Relaxed crystal structures

Mn16O3TeF24 (I222), relaxed in r2SCAN+U:
{"group": "I222", "cell": {"a": 10.363, "b": 10.446, "c": 10.66}, "sites": [["Mn", "8k", 0.1042, 0.1375, 0.3752], ["Mn", "8k", 0.1229, 0.1025, 0.8876], ["Mn", "8k", 0.126, 0.3531, 0.6138], ["Mn", "8k", 0.1331, 0.3821, 0.1746], ["O", "2a", 0, 0, 0], ["O", "4h", 0.5, 0.2486, 0], ["Te", "2d", 0, 0.5, 0], ["F", "4e", 0.2836, 0, 0], ["F", "4f", 0.1566, 0, 0.5], ["F", "4i", 0, 0, 0.2638], ["F", "4j", 0, 0.5, 0.3177], ["F", "8k", 0.0197, 0.2479, 0.768], ["F", "8k", 0.1986, 0.2325, 0.0581], ["F", "8k", 0.2305, 0.2831, 0.3137], ["F", "8k", 0.2475, 0.0298, 0.247]]}

ZnMn15O4F24 (Cm), relaxed in r2SCAN+U:
{"group": "Cm", "cell": {"a": 10.293, "b": 14.353, "c": 8.754, "beta": 125.56}, "sites": [["Zn", "2a", 0, 0, 0], ["Mn", "2a", 0.2416, 0, 0.492], ["Mn", "2a", 0.4906, 0, 0.9958], ["Mn", "2a", 0.7434, 0, 0.5007], ["Mn", "4b", 0.0476, 0.2502, 0.9972], ["Mn", "4b", 0.1158, 0.1247, 0.7454], ["Mn", "4b", 0.1198, 0.3758, 0.7503], ["Mn", "4b", 0.2984, 0.2503, 0.4967], ["Mn", "4b", 0.4223, 0.1248, 0.2464], ["Mn", "4b", 0.4225, 0.3747, 0.2419], ["O", "2a", 0.0204, 0, 0.2337], ["O", "2a", 0.5205, 0, 0.2486], ["O", "4b", 0.0208, 0.2501, 0.7463], ["F", "2a", 0.2244, 0, 0.7416], ["F", "2a", 0.4777, 0, 0.7456], ["F", "2a", 0.7372, 0, 0.7616], ["F", "2a", 0.9788, 0, 0.756], ["F", "4b", 0.0615, 0.2533, 0.2484], ["F", "4b", 0.1639, 0.1032, 0.0415], ["F", "4b", 0.1645, 0.1448, 0.5333], ["F", "4b", 0.1655, 0.3964, 0.0399], ["F", "4b", 0.1705, 0.3556, 0.5431], ["F", "4b", 0.3109, 0.2504, 0.2469], ["F", "4b", 0.3719, 0.1449, 0.9526], ["F", "4b", 0.3741, 0.3505, 0.9577], ["F", "4b", 0.3762, 0.1041, 0.4558], ["F", "4b", 0.3773, 0.3982, 0.456]]}

HgMn15O4F24 (Cm), relaxed in r2SCAN+U:
{"group": "Cm", "cell": {"a": 10.391, "b": 14.486, "c": 8.85, "beta": 126.01}, "sites": [["Hg", "2a", 0.0046, 0, 0.0176], ["Mn", "2a", 0.2476, 0, 0.5079], ["Mn", "2a", 0.4965, 0, 1.0023], ["Mn", "2a", 0.7449, 0, 0.5001], ["Mn", "4b", 0.0465, 0.2526, 0.9932], ["Mn", "4b", 0.1205, 0.1278, 0.7465], ["Mn", "4b", 0.1163, 0.3755, 0.7443], ["Mn", "4b", 0.297, 0.2499, 0.4967], ["Mn", "4b", 0.4277, 0.1257, 0.2514], ["Mn", "4b", 0.4219, 0.3706, 0.2491], ["O", "2a", 0.0162, 0, 0.2595], ["O", "2a", 0.521, 0, 0.25], ["O", "4b", 0.019, 0.2519, 0.7427], ["F", "2a", 0.2198, 0, 0.7372], ["F", "2a", 0.4817, 0, 0.7543], ["F", "2a", 0.7135, 0, 0.7267], ["F", "2a", 0.9825, 0, 0.7591], ["F", "4b", 0.0605, 0.2518, 0.244], ["F", "4b", 0.1756, 0.1188, 0.03], ["F", "4b", 0.164, 0.1459, 0.5333], ["F", "4b", 0.1705, 0.3947, 0.0437], ["F", "4b", 0.1642, 0.3529, 0.535], ["F", "4b", 0.3195, 0.2499, 0.2633], ["F", "4b", 0.3809, 0.1405, 0.9506], ["F", "4b", 0.3643, 0.3428, 0.9514], ["F", "4b", 0.3717, 0.1009, 0.4533], ["F", "4b", 0.3793, 0.3977, 0.4636]]}

Mn15SnO4F24 (Cm), relaxed in r2SCAN+U:
{"group": "Cm", "cell": {"a": 10.371, "b": 14.416, "c": 8.856, "beta": 124.88}, "sites": [["Mn", "2a", 0, 0, 0], ["Mn", "2a", 0.2378, 0, 0.4893], ["Mn", "2a", 0.4847, 0, 0.9798], ["Mn", "4b", 0.0566, 0.3738, 0.7361], ["Mn", "4b", 0.0726, 0.1272, 0.7494], ["Mn", "4b", 0.1804, 0.2468, 0.4809], ["Mn", "4b", 0.3587, 0.374, 0.2234], ["Mn", "4b", 0.3633, 0.1266, 0.2375], ["Mn", "4b", 0.4348, 0.2514, 0.9827], ["Sn", "2a", 0.7489, 0, 0.4926], ["O", "2a", 0.4607, 0, 0.7331], ["O", "2a", 0.9929, 0, 0.7654], ["O", "4b", 0.461, 0.2507, 0.2319], ["F", "2a", 0.0034, 0, 0.2411], ["F", "2a", 0.2512, 0, 0.2397], ["F", "2a", 0.4867, 0, 0.2227], ["F", "2a", 0.7377, 0, 0.1968], ["F", "4b", 0.0943, 0.3881, 0.5183], ["F", "4b", 0.104, 0.3506, 0.0111], ["F", "4b", 0.1049, 0.1054, 0.5297], ["F", "4b", 0.115, 0.1487, 0.0352], ["F", "4b", 0.1735, 0.2514, 0.7404], ["F", "4b", 0.3045, 0.3446, 0.4183], ["F", "4b", 0.3142, 0.1425, 0.4501], ["F", "4b", 0.3208, 0.3966, 0.9425], ["F", "4b", 0.3219, 0.1077, 0.9433], ["F", "4b", 0.4168, 0.258, 0.729]]}

Mn16O3SeF24 (I222), relaxed in r2SCAN+U:
{"group": "I222", "cell": {"a": 10.333, "b": 10.375, "c": 10.38}, "sites": [["Mn", "8k", 0.1171, 0.1446, 0.6231], ["Mn", "8k", 0.1224, 0.102, 0.118], ["Mn", "8k", 0.1246, 0.3515, 0.3786], ["Mn", "8k", 0.1399, 0.3871, 0.8472], ["O", "2a", 0, 0, 0], ["O", "4h", 0.5, 0.2497, 0], ["Se", "2d", 0, 0.5, 0], ["F", "4e", 0.2865, 0, 0], ["F", "4f", 0.1819, 0, 0.5], ["F", "4i", 0, 0, 0.2783], ["F", "4j", 0, 0.5, 0.3103], ["F", "8k", 0.0014, 0.2469, 0.7791], ["F", "8k", 0.2108, 0.2418, 0.9756], ["F", "8k", 0.2468, 0.0289, 0.7531], ["F", "8k", 0.2471, 0.2248, 0.2246]]}
